Relaxed crystal structures

Mg2Si (P-62m), relaxed in r2SCAN:
{"group": "P-62m", "cell": {"a": 7.02, "c": 4.103}, "sites": [["Mg", "3f", 0.4065, 0, 0], ["Mg", "3g", 0.744, 0, 0.5], ["Si", "1a", 0, 0, 0], ["Si", "2d", "1/3", "2/3", 0.5]]}

MgAlSi (P-62m), relaxed in r2SCAN:
{"group": "P-62m", "cell": {"a": 6.63, "c": 4.152}, "sites": [["Mg", "3f", 0.4136, 0, 0], ["Al", "3g", 0.7515, 0, 0.5], ["Si", "1a", 0, 0, 0], ["Si", "2d", "1/3", "2/3", 0.5]]}

Mg3AgAl3Si2 (P-62m), relaxed in r2SCAN:
{"group": "P-62m", "cell": {"a": 6.678, "c": 4.117}, "sites": [["Mg", "3f", 0.4149, 0, 0], ["Al", "3g", 0.7481, 0, 0.5], ["Ag", "1a", 0, 0, 0], ["Si", "2d", "1/3", "2/3", 0.5]]}

MgGa2 (P-62m), relaxed in r2SCAN:
{"group": "P-62m", "cell": {"a": 6.924, "c": 3.971}, "sites": [["Mg", "3f", 0.4028, 0, 0], ["Ga", "3g", 0.7343, 0, 0.5], ["Ga", "1a", 0, 0, 0], ["Ga", "2d", "1/3", "2/3", 0.5]]}

MgGaGe (P-62m), relaxed in r2SCAN:
{"group": "P-62m", "cell": {"a": 6.84, "c": 4.223}, "sites": [["Mg", "3f", 0.4121, 0, 0], ["Ga", "3g", 0.7459, 0, 0.5], ["Ge", "1a", 0, 0, 0], ["Ge", "2d", "1/3", "2/3", 0.5]]}

Mg2Al (P-62m), relaxed in r2SCAN:
{"group": "P-62m", "cell": {"a": 8.161, "c": 3.167}, "sites": [["Mg", "3f", 0.3699, 0, 0], ["Mg", "3g", 0.707, 0, 0.5], ["Al", "1a", 0, 0, 0], ["Al", "2d", "1/3", "2/3", 0.5]]}

Mg2Al (P-62m), relaxed in PBEsol:
{"group": "P-62m", "cell": {"a": 8.176, "c": 3.153}, "sites": [["Mg", "3f", 0.3694, 0, 0], ["Mg", "3g", 0.7062, 0, 0.5], ["Al", "1a", 0, 0, 0], ["Al", "2d", "1/3", "2/3", 0.5]]}

Mg6Al2Si (P-62m), relaxed in r2SCAN:
{"group": "P-62m", "cell": {"a": 7.866, "c": 3.359}, "sites": [["Mg", "3f", 0.3796, 0, 0], ["Mg", "3g", 0.7244, 0, 0.5], ["Si", "1a", 0, 0, 0], ["Al", "2d", "1/3", "2/3", 0.5]]}

Mg6GaAl2 (P-62m), relaxed in r2SCAN:
{"group": "P-62m", "cell": {"a": 8.032, "c": 3.235}, "sites": [["Mg", "3f", 0.3735, 0, 0], ["Mg", "3g", 0.7166, 0, 0.5], ["Ga", "1a", 0, 0, 0], ["Al", "2d", "1/3", "2/3", 0.5]]}

Mg3ZnAl3Si2 (P-62m), relaxed in r2SCAN:
{"group": "P-62m", "cell": {"a": 6.657, "c": 4.082}, "sites": [["Mg", "3f", 0.4116, 0, 0], ["Al", "3g", 0.7512, 0, 0.5], ["Zn", "1a", 0, 0, 0], ["Si", "2d", "1/3", "2/3", 0.5]]}

MgAl2 (P-62m), relaxed in r2SCAN:
{"group": "P-62m", "cell": {"a": 6.986, "c": 4.084}, "sites": [["Mg", "3f", 0.4091, 0, 0], ["Al", "3g", 0.7483, 0, 0.5], ["Al", "1a", 0, 0, 0], ["Al", "2d", "1/3", "2/3", 0.5]]}

Mg3Ga2Al4 (P-62m), relaxed in r2SCAN:
{"group": "P-62m", "cell": {"a": 6.87, "c": 4.08}, "sites": [["Mg", "3f", 0.4148, 0, 0], ["Al", "3g", 0.7458, 0, 0.5], ["Al", "1a", 0, 0, 0], ["Ga", "2d", "1/3", "2/3", 0.5]]}

MgGa2 (P-62m), relaxed in PBEsol:
{"group": "P-62m", "cell": {"a": 6.946, "c": 3.946}, "sites": [["Mg", "3f", 0.4036, 0, 0], ["Ga", "3g", 0.7371, 0, 0.5], ["Ga", "1a", 0, 0, 0], ["Ga", "2d", "1/3", "2/3", 0.5]]}
